Relaxed crystal structures

NaSr2LaTi4O12 (P-42m), relaxed in r2SCANh:
{"group": "P-42m", "cell": {"a": 5.463, "c": 7.802}, "sites": [["Na", "1a", 0, 0, 0], ["Sr", "1b", 0.5, 0.5, 0.5], ["Sr", "1c", 0, 0, 0.5], ["La", "1d", 0.5, 0.5, 0], ["Ti", "4m", 0, 0.5, 0.2479], ["O", "2e", 0.5, 0, 0], ["O", "2f", 0.5, 0, 0.5], ["O", "4n", 0.2235, 0.2235, 0.249], ["O", "4n", 0.2866, 0.2866, 0.7544]]}

La2MgTiO6 (P21/c), relaxed in r2SCANh:
{"group": "P2_1/n", "cell": {"a": 5.548, "b": 5.575, "c": 7.847, "beta": 89.91}, "sites": [["La", "4e", 0.9932, 0.0317, 0.2505], ["Ti", "2c", 0, 0.5, 0], ["Mg", "2b", 0.5, 0, 0], ["O", "4e", 0.0772, 0.483, 0.2428], ["O", "4e", 0.7241, 0.2908, 0.0403], ["O", "4e", 0.2086, 0.2222, 0.9581]]}

Ba2TiSnO6 (Fm-3m), relaxed in r2SCANh:
{"group": "Fm-3m", "cell": {"a": 8.099}, "sites": [["Ba", "8c", 0.25, 0.25, 0.25], ["Ti", "4a", 0, 0, 0], ["Sn", "4b", 0.5, 0.5, 0.5], ["O", "24e", 0.2442, 0, 0]]}

Ba4ZrTi3O12 (R3m), relaxed in r2SCANh:
{"group": "R3m", "cell": {"a": 11.475, "c": 7.049}, "sites": [["Ba", "3a", 0, 0, 0.5], ["Ba", "9b", 0.4998, 0.5002, 0.4986], ["Zr", "3a", 0, 0, 1.0043], ["Ti", "9b", 0.5044, 0.4956, 0.9851], ["O", "9b", 0.0854, 0.9146, 0.1825], ["O", "9b", 0.9132, 0.0868, 0.8383], ["O", "18c", 0.4196, 0.0808, 0.8469]]}

Ba4HfTi3O12 (R3m), relaxed in r2SCANh:
{"group": "R3m", "cell": {"a": 11.454, "c": 7.035}, "sites": [["Ba", "3a", 0, 0, 0.5], ["Ba", "9b", 0.4998, 0.5002, 0.4985], ["Hf", "3a", 0, 0, 0.0042], ["Ti", "9b", 0.5043, 0.4957, 0.9852], ["O", "9b", 0.0852, 0.9148, 0.181], ["O", "9b", 0.9136, 0.0864, 0.8381], ["O", "18c", 0.4195, 0.0808, 0.8463]]}

CaLa2TiO6 (P21/c), relaxed in r2SCANh:
{"group": "P2_1/n", "cell": {"a": 5.668, "b": 5.864, "c": 8.126, "beta": 89.78}, "sites": [["La", "4e", 0.9864, 0.0514, 0.2519], ["Ti", "2c", 0, 0.5, 0], ["Ca", "2b", 0.5, 0, 0], ["O", "4e", 0.1065, 0.458, 0.2291], ["O", "4e", 0.7201, 0.3183, 0.0514], ["O", "4e", 0.1781, 0.2207, 0.9382]]}

Ba4HfTi3O12 (R3m), relaxed in r2SCANh:
{"group": "R3m", "cell": {"a": 5.704, "c": 28.004}, "sites": [["Ba", "3a", 0, 0, 0.125], ["Ba", "3a", 0, 0, 0.3737], ["Ba", "3a", 0, 0, 0.6201], ["Ba", "3a", 0, 0, 0.872], ["Hf", "3a", 0, 0, -0.0031], ["Ti", "3a", 0, 0, 0.2452], ["Ti", "3a", 0, 0, 0.4955], ["Ti", "3a", 0, 0, 0.747], ["O", "9b", 0.1709, 0.3418, 0.9567], ["O", "9b", 0.1649, 0.3298, 0.2076], ["O", "9b", 0.1639, 0.3278, 0.4588], ["O", "9b", 0.1613, 0.3226, 0.7102]]}

Ba4HfTi3O12 (Cm), relaxed in r2SCANh:
{"group": "Cm", "cell": {"a": 11.407, "b": 11.396, "c": 4.118, "beta": 89.72}, "sites": [["Ba", "2a", 0.252, 0, 0.5], ["Ba", "2a", 0.7446, 0, 0.4986], ["Ba", "4b", -0.0007, 0.2542, 0.4987], ["Hf", "2a", -0.0031, 0, -0.0119], ["Ti", "2a", 0.5063, 0, 0.0175], ["Ti", "4b", 0.253, 0.2443, 0.0218], ["O", "2a", 0.9963, 0, 0.4847], ["O", "2a", 0.4944, 0, 0.4652], ["O", "4b", 0.2461, 0.2504, 0.4623], ["O", "4b", 0.1241, 0.1307, 0.9793], ["O", "4b", 0.8652, 0.1283, 0.9787], ["O", "4b", 0.3676, 0.1267, 0.9823], ["O", "4b", 0.6154, 0.1211, 0.9818]]}

Ba4HfTi3O12 (R-3m), relaxed in r2SCANh:
{"group": "R-3m", "cell": {"a": 5.814, "c": 28.598}, "sites": [["Ba", "6c", 0, 0, 0.1319], ["Ba", "6c", 0, 0, 0.2804], ["Hf", "3a", 0, 0, 0], ["Ti", "3b", 0, 0, 0.5], ["Ti", "6c", 0, 0, 0.4074], ["O", "18h", 0.4826, 0.5174, 0.1233], ["O", "18h", 0.4971, 0.5029, 0.2919]]}
